Relaxed structures from a DFT study of these cases:
- bulk polar (Pca21) HfO2; stress-free
- bulk tetragonal MoSi2; stress-free
- a shorted capacitor of polar (Pca21) HfO2 (001) between Si-ended MoSi2(001) electrodes; 8 cation planes thick, tetragonal MoSi2 strained to fit the film, abrupt single-domain model

They can include metastable forms, forms that only their symmetry keeps from distorting, and reference structures, such as a clean host or a free molecule. Many lattices were held, and may come from another functional. Learned potentials proposed many of the starting structures, and made any amorphous part.

A periodic stack of film and electrode (32 Hf, 15 Mo, 64 O and 30 Si atoms), relaxed in r2SCAN+rVV10 with its third lattice vector free:
141
Lattice="5.2214 5.0118 0 -5.2214 5.0118 0 -1.0552 1.6668 32.7911" pbc="T T T"
Hf -0.157 4.898 0.075
O 3.344 5.933 0.635
O 0.75 6.64 0.578
O 0.736 1.618 0.698
O -1.806 6.011 0.788
O -3.824 4.018 1.012
O -1.206 3.527 1.217
O -1.243 8.622 1.249
O 1.375 3.998 1.257
Hf 0.152 7.574 2.444
Hf 0.198 2.583 2.529
Hf -2.436 4.936 2.48
Hf 2.792 4.902 2.54
O 1.935 6.65 3.104
O -0.684 0.88 3.162
O -0.658 5.877 3.165
O -3.284 6.623 3.191
O -1.377 3.558 3.728
O -4.007 3.959 3.651
O -1.369 8.53 3.75
O 1.252 3.965 3.765
Hf -0.174 4.907 5.033
Hf -2.776 7.597 5.043
Hf 2.439 7.59 4.986
Hf -0.163 9.915 5.004
O 3.28 5.862 5.629
O 0.681 6.636 5.642
O 0.672 1.621 5.656
O -1.93 5.87 5.662
O -3.839 3.962 6.219
O -1.241 3.516 6.251
O 1.372 3.962 6.272
O -1.23 8.551 6.261
Hf 0.179 2.582 7.534
Hf -2.434 4.902 7.528
Hf 2.794 4.907 7.531
Hf 0.182 7.592 7.524
O -0.654 5.853 8.138
O -3.267 6.642 8.147
O 1.952 6.64 8.148
O -0.663 0.851 8.153
O -1.362 3.525 8.771
O 1.257 3.961 8.779
O -1.358 8.537 8.773
O 1.245 8.977 8.756
Hf -0.163 4.898 10.035
Hf -2.776 7.604 10.047
Hf 2.436 7.585 10.034
Hf -0.178 9.924 10.042
O 0.669 1.647 10.636
O -1.945 5.845 10.636
O 3.267 5.852 10.643
O 0.643 6.654 10.627
O -1.234 3.515 11.285
O -3.865 3.963 11.271
O 1.374 3.979 11.305
O -1.257 8.542 11.292
Hf 0.208 2.578 12.544
Hf -2.429 4.883 12.507
Hf 0.166 7.591 12.529
Hf 2.809 4.928 12.587
O -0.651 5.82 13.144
O 4.637 5.812 13.052
O -3.191 6.667 13.082
O 1.962 6.71 13.055
O -1.36 3.501 13.797
O 1.286 3.968 13.825
O -1.304 8.513 13.815
O 1.264 8.996 13.807
Hf -0.212 4.856 15.019
Hf -2.726 7.528 14.997
Hf 2.373 7.605 15.011
Hf -0.175 9.948 15.058
O 3.129 5.724 15.203
O -4.575 6.75 15.38
O 0.555 6.667 15.498
O -1.982 5.764 15.699
O -1.26 3.431 16.312
O 1.301 9.018 16.313
O 1.3 3.919 16.412
O -1.362 8.445 16.376
Hf 2.723 5.145 17.208
O -0.542 10.63 17.275
Hf 0.2 2.403 17.422
Hf 0.15 7.586 17.443
O 2.102 6.986 17.497
Hf -2.402 4.614 17.606
O -0.471 5.635 18.013
O -3.179 6.548 18.054
Si -1.214 2.874 19.688
Si -0.254 5.586 19.72
Si 0.949 8.888 19.721
Si 3.075 4.588 19.768
Si -3.129 6.76 19.753
Mo 0.912 3.707 21
Mo -2.222 4.742 21.035
Mo 1.992 6.719 21.017
Mo -1.1 7.703 21.01
Mo -5.317 5.775 21.061
Si -1.181 2.733 22.28
Si -0.1 5.717 22.302
Si -3.229 6.737 22.322
Si 0.939 8.74 22.273
Si -2.178 9.746 22.262
Si 0.938 3.727 23.601
Si -2.196 4.727 23.617
Si -5.323 5.73 23.593
Si 1.985 6.737 23.581
Si -1.145 7.735 23.595
Mo -1.148 2.724 24.898
Mo -0.104 5.73 24.89
Mo -3.234 6.739 24.913
Mo 0.936 8.737 24.896
Mo -2.191 9.738 24.889
Si 0.94 3.714 26.192
Si -2.208 4.722 26.205
Si -5.325 5.731 26.189
Si 1.989 6.747 26.182
Si -1.141 7.741 26.185
Si -1.131 2.744 27.527
Si -0.111 5.682 27.46
Si -3.229 6.731 27.546
Si 0.944 8.743 27.531
Si -2.222 9.742 27.469
Mo 1.972 6.737 28.702
Mo 0.945 3.739 28.798
Mo -2.188 4.71 28.769
Mo -5.274 5.744 28.77
Mo -1.183 7.715 28.781
Si -0.06 5.785 29.934
Si -2.038 9.784 29.979
Si -1.249 2.629 30.104
Si 0.798 8.702 30.137
Si -3.334 6.714 30.256
O -3.925 8.087 31.067
O 0.075 5.573 31.58
O -2.766 5.789 31.581
O -2.227 10.102 31.608
Hf 1.411 4.263 32.762
Hf 3.949 6.664 32.777
Hf 1.434 9.269 32.752
